Relaxed structures from a DFT study of CCHCHCCHC adsorbed on Rh(111) precovered with 3.0 I per nm²

They can include metastable forms and reference structures, such as a clean host or a free molecule. Learned potentials proposed many of the starting structures, and made any amorphous part.

A slab (C6H3I3Rh64), relaxed in rev-vdW-DF2 with the first 32 atoms held:
76
Lattice="10.7803 0 0 -5.3901 9.336 0 0 0 25" pbc="T T F"
Rh 0 1.556 6
Rh 2.695 1.556 6
Rh 5.39 1.556 6
Rh 8.085 1.556 6
Rh -1.347 3.89 6
Rh 1.347 3.89 6
Rh 4.043 3.89 6
Rh 6.738 3.89 6
Rh -2.695 6.224 6
Rh 0 6.224 6
Rh 2.695 6.224 6
Rh 5.39 6.224 6
Rh -4.043 8.558 6
Rh -1.348 8.558 6
Rh 1.348 8.558 6
Rh 4.043 8.558 6
Rh 1.347 0.778 8.2
Rh 4.043 0.778 8.2
Rh 6.738 0.778 8.2
Rh 9.433 0.778 8.2
Rh 0 3.112 8.2
Rh 2.695 3.112 8.2
Rh 5.39 3.112 8.2
Rh 8.085 3.112 8.2
Rh -1.347 5.446 8.2
Rh 1.347 5.446 8.2
Rh 4.043 5.446 8.2
Rh 6.738 5.446 8.2
Rh -2.695 7.78 8.2
Rh 0 7.78 8.2
Rh 2.695 7.78 8.2
Rh 5.39 7.78 8.2
Rh 9.439 2.319 10.346
Rh 6.734 6.999 10.342
Rh 2.712 0.011 10.388
Rh 8.085 0.006 10.372
Rh 1.349 2.34 10.37
Rh 4.046 2.341 10.376
Rh 6.731 2.339 10.36
Rh -2.697 4.671 10.374
Rh 0.007 4.653 10.365
Rh 2.687 4.674 10.397
Rh 5.389 4.672 10.399
Rh -1.359 7.012 10.353
Rh 1.346 7.007 10.373
Rh 4.049 7.002 10.372
Rh -5.376 9.33 10.378
Rh -0.013 9.332 10.414
Rh -0.014 1.537 12.509
Rh 2.725 6.235 12.549
Rh 0.013 6.303 12.543
Rh 4.056 8.61 12.547
Rh 5.377 1.544 12.572
Rh 2.692 1.559 12.559
Rh 8.105 1.573 12.57
Rh -1.397 3.852 12.559
Rh 4.054 3.931 12.564
Rh 6.716 3.885 12.559
Rh -2.688 6.167 12.633
Rh 5.381 6.237 12.647
Rh -4.035 8.629 12.562
Rh 1.325 8.585 12.553
Rh -1.373 8.599 12.7
Rh 1.302 3.911 12.768
C -0.189 4.721 13.792
C -4.055 7.044 13.803
C -1.531 6.679 14.208
C -0.444 5.852 14.642
I 2.771 7.79 14.743
C -2.015 7.94 14.737
C -3.478 8.04 14.653
I 6.796 2.364 14.763
I 2.803 3.042 14.81
H -4.048 8.649 15.361
H 0.197 6.124 15.49
H -1.478 8.474 15.532

A slab (C6H3I3Rh64), relaxed in rev-vdW-DF2 with the first 32 atoms held:
76
Lattice="10.7803 0 0 -5.3901 9.336 0 0 0 25" pbc="T T F"
Rh 0 1.556 6
Rh 2.695 1.556 6
Rh 5.39 1.556 6
Rh 8.085 1.556 6
Rh -1.347 3.89 6
Rh 1.347 3.89 6
Rh 4.043 3.89 6
Rh 6.738 3.89 6
Rh -2.695 6.224 6
Rh 0 6.224 6
Rh 2.695 6.224 6
Rh 5.39 6.224 6
Rh -4.043 8.558 6
Rh -1.348 8.558 6
Rh 1.348 8.558 6
Rh 4.043 8.558 6
Rh 1.347 0.778 8.2
Rh 4.043 0.778 8.2
Rh 6.738 0.778 8.2
Rh 9.433 0.778 8.2
Rh 0 3.112 8.2
Rh 2.695 3.112 8.2
Rh 5.39 3.112 8.2
Rh 8.085 3.112 8.2
Rh -1.347 5.446 8.2
Rh 1.347 5.446 8.2
Rh 4.043 5.446 8.2
Rh 6.738 5.446 8.2
Rh -2.695 7.78 8.2
Rh 0 7.78 8.2
Rh 2.695 7.78 8.2
Rh 5.39 7.78 8.2
Rh 9.426 2.34 10.342
Rh 6.733 2.352 10.345
Rh 2.693 0.003 10.355
Rh 5.394 0.005 10.382
Rh 1.339 2.344 10.387
Rh 4.04 2.345 10.361
Rh -0.006 4.661 10.38
Rh 2.7 4.677 10.385
Rh 5.384 4.682 10.367
Rh 8.075 4.668 10.402
Rh -4.046 7.009 10.365
Rh -1.341 6.995 10.376
Rh 1.349 7.007 10.37
Rh 4.024 7.006 10.392
Rh 2.709 9.333 10.368
Rh 5.392 9.322 10.389
Rh 8.019 1.532 12.54
Rh 2.697 1.564 12.523
Rh 4.022 3.879 12.546
Rh -4.014 8.576 12.544
Rh -1.307 8.581 12.548
Rh 1.323 8.592 12.53
Rh 0.068 1.535 12.579
Rh 5.39 1.521 12.557
Rh -1.363 3.899 12.647
Rh 1.366 3.866 12.55
Rh 6.729 3.931 12.56
Rh -2.689 6.192 12.57
Rh -0.021 6.234 12.55
Rh 5.421 6.227 12.578
Rh 2.705 6.255 12.7
Rh 4.04 8.617 12.771
C 9.366 2.281 13.737
C 4.135 6.945 13.88
C 9.757 0.051 14.612
C -0.836 1.449 14.749
I 5.357 3.076 14.736
I -2.629 7.809 14.733
I 1.096 5.317 14.781
C 4.374 7.113 15.276
H -0.346 1.879 15.635
C 4.531 8.433 15.651
H 4.452 6.261 15.957
H 4.746 8.738 16.681

A slab (C6H3I3Rh64), relaxed in rev-vdW-DF2 with the first 32 atoms held:
76
Lattice="10.7803 0 0 -5.3901 9.336 0 0 0 25" pbc="T T F"
Rh 0 1.556 6
Rh 2.695 1.556 6
Rh 5.39 1.556 6
Rh 8.085 1.556 6
Rh -1.347 3.89 6
Rh 1.347 3.89 6
Rh 4.043 3.89 6
Rh 6.738 3.89 6
Rh -2.695 6.224 6
Rh 0 6.224 6
Rh 2.695 6.224 6
Rh 5.39 6.224 6
Rh -4.043 8.558 6
Rh -1.348 8.558 6
Rh 1.348 8.558 6
Rh 4.043 8.558 6
Rh 1.347 0.778 8.2
Rh 4.043 0.778 8.2
Rh 6.738 0.778 8.2
Rh 9.433 0.778 8.2
Rh 0 3.112 8.2
Rh 2.695 3.112 8.2
Rh 5.39 3.112 8.2
Rh 8.085 3.112 8.2
Rh -1.347 5.446 8.2
Rh 1.347 5.446 8.2
Rh 4.043 5.446 8.2
Rh 6.738 5.446 8.2
Rh -2.695 7.78 8.2
Rh 0 7.78 8.2
Rh 2.695 7.78 8.2
Rh 5.39 7.78 8.2
Rh 1.348 2.353 10.346
Rh 2.681 0.004 10.357
Rh 5.382 0.008 10.38
Rh -1.342 2.348 10.364
Rh 4.032 2.342 10.373
Rh 6.736 2.337 10.374
Rh -0.007 4.667 10.374
Rh 2.704 4.673 10.372
Rh 5.389 4.679 10.363
Rh 8.08 4.663 10.393
Rh -4.042 7.006 10.387
Rh -1.355 7.007 10.378
Rh 1.337 7.01 10.37
Rh 4.043 7.011 10.361
Rh 2.699 9.328 10.373
Rh 5.381 9.324 10.372
Rh 0.052 1.527 12.528
Rh 1.378 3.91 12.52
Rh 1.293 8.552 12.523
Rh 5.386 1.526 12.553
Rh 8.015 1.509 12.567
Rh 2.665 1.579 12.563
Rh 3.995 3.893 12.554
Rh 6.709 3.922 12.552
Rh -2.735 6.221 12.559
Rh 0.024 6.246 12.561
Rh 2.644 6.211 12.582
Rh 5.389 6.229 12.612
Rh -4.043 8.548 12.558
Rh -1.348 8.568 12.572
Rh -1.343 3.856 12.738
Rh 4.024 8.576 12.768
C 9.48 2.174 13.75
C 4.007 6.87 13.855
C 3.674 9.293 14.619
I 5.383 3.131 14.74
I 2.621 0.047 14.76
C 8.891 1.358 14.765
I -1.32 5.582 14.785
C 3.739 7.011 15.246
H 8.402 1.793 15.649
C 3.532 8.323 15.641
H 3.692 6.149 15.916
H 3.307 8.603 16.676

A slab (C6H3I3Rh64), relaxed in rev-vdW-DF2 with the first 32 atoms held:
76
Lattice="10.7803 0 0 -5.3901 9.336 0 0 0 25" pbc="T T F"
Rh 0 1.556 6
Rh 2.695 1.556 6
Rh 5.39 1.556 6
Rh 8.085 1.556 6
Rh -1.347 3.89 6
Rh 1.347 3.89 6
Rh 4.043 3.89 6
Rh 6.738 3.89 6
Rh -2.695 6.224 6
Rh 0 6.224 6
Rh 2.695 6.224 6
Rh 5.39 6.224 6
Rh -4.043 8.558 6
Rh -1.348 8.558 6
Rh 1.348 8.558 6
Rh 4.043 8.558 6
Rh 1.347 0.778 8.2
Rh 4.043 0.778 8.2
Rh 6.738 0.778 8.2
Rh 9.433 0.778 8.2
Rh 0 3.112 8.2
Rh 2.695 3.112 8.2
Rh 5.39 3.112 8.2
Rh 8.085 3.112 8.2
Rh -1.347 5.446 8.2
Rh 1.347 5.446 8.2
Rh 4.043 5.446 8.2
Rh 6.738 5.446 8.2
Rh -2.695 7.78 8.2
Rh 0 7.78 8.2
Rh 2.695 7.78 8.2
Rh 5.39 7.78 8.2
Rh -1.349 2.341 10.341
Rh 1.348 2.351 10.348
Rh 2.69 0.004 10.38
Rh 5.388 0.003 10.354
Rh 4.038 2.346 10.359
Rh 6.738 2.343 10.39
Rh 0.009 4.665 10.401
Rh 2.696 4.681 10.371
Rh 5.388 4.676 10.386
Rh 8.086 4.664 10.371
Rh -1.359 6.994 10.383
Rh 1.343 7.014 10.364
Rh 4.057 7.003 10.391
Rh 6.728 7.004 10.369
Rh 2.694 9.325 10.394
Rh 5.375 9.331 10.364
Rh 0.058 1.529 12.535
Rh 5.378 1.567 12.524
Rh 4.053 3.879 12.542
Rh -4.029 8.585 12.525
Rh 1.307 8.587 12.545
Rh 2.688 1.521 12.56
Rh 8.009 1.545 12.583
Rh -1.342 3.902 12.646
Rh 1.346 3.932 12.562
Rh 6.707 3.876 12.553
Rh -2.686 6.231 12.552
Rh -0.014 6.193 12.568
Rh 2.655 6.231 12.576
Rh -1.4 8.58 12.55
Rh 5.371 6.251 12.707
Rh 4.04 8.617 12.771
C -1.281 2.283 13.735
C 3.94 6.947 13.881
C 9.084 0.056 14.608
C 8.912 1.456 14.748
I 2.714 3.076 14.737
I -0.079 7.806 14.727
I 6.991 5.309 14.8
C 3.685 7.118 15.274
H 8.423 1.891 15.632
C 3.52 8.437 15.646
H 3.61 6.268 15.957
H 3.294 8.742 16.674

A slab (I3Rh64), relaxed in rev-vdW-DF2 with the first 32 atoms held:
67
Lattice="10.7803 0 0 -5.3901 9.336 0 0 0 25" pbc="T T F"
Rh 0 1.556 6
Rh 2.695 1.556 6
Rh 5.39 1.556 6
Rh 8.085 1.556 6
Rh -1.347 3.89 6
Rh 1.347 3.89 6
Rh 4.043 3.89 6
Rh 6.738 3.89 6
Rh -2.695 6.224 6
Rh 0 6.224 6
Rh 2.695 6.224 6
Rh 5.39 6.224 6
Rh -4.043 8.558 6
Rh -1.348 8.558 6
Rh 1.348 8.558 6
Rh 4.043 8.558 6
Rh 1.347 0.778 8.2
Rh 4.043 0.778 8.2
Rh 6.738 0.778 8.2
Rh 9.433 0.778 8.2
Rh 0 3.112 8.2
Rh 2.695 3.112 8.2
Rh 5.39 3.112 8.2
Rh 8.085 3.112 8.2
Rh -1.347 5.446 8.2
Rh 1.347 5.446 8.2
Rh 4.043 5.446 8.2
Rh 6.738 5.446 8.2
Rh -2.695 7.78 8.2
Rh 0 7.78 8.2
Rh 2.695 7.78 8.2
Rh 5.39 7.78 8.2
Rh 2.692 0.004 10.37
Rh 5.378 0.008 10.39
Rh 8.079 0.004 10.357
Rh -1.345 2.34 10.371
Rh 1.352 2.336 10.368
Rh 4.035 2.336 10.384
Rh 6.726 2.34 10.365
Rh -0.004 4.673 10.364
Rh 2.699 4.663 10.375
Rh 5.386 4.667 10.367
Rh 8.079 4.673 10.382
Rh -4.035 7.003 10.388
Rh -1.349 7.01 10.38
Rh 1.336 6.998 10.373
Rh 4.044 7.002 10.354
Rh -5.385 9.332 10.366
Rh 8.104 1.527 12.521
Rh -0.029 1.561 12.515
Rh 1.352 3.89 12.527
Rh 6.752 3.902 12.543
Rh 2.695 6.242 12.523
Rh 5.358 6.254 12.527
Rh 1.365 8.553 12.525
Rh 4.022 8.555 12.523
Rh 5.419 1.522 12.556
Rh 2.661 1.579 12.567
Rh -1.34 3.84 12.552
Rh 3.991 3.933 12.57
Rh -2.735 6.229 12.554
Rh 0.047 6.245 12.563
Rh -4.093 8.552 12.574
Rh -1.33 8.568 12.578
I 2.631 0.008 14.733
I 5.405 3.158 14.702
I -1.312 5.397 14.7
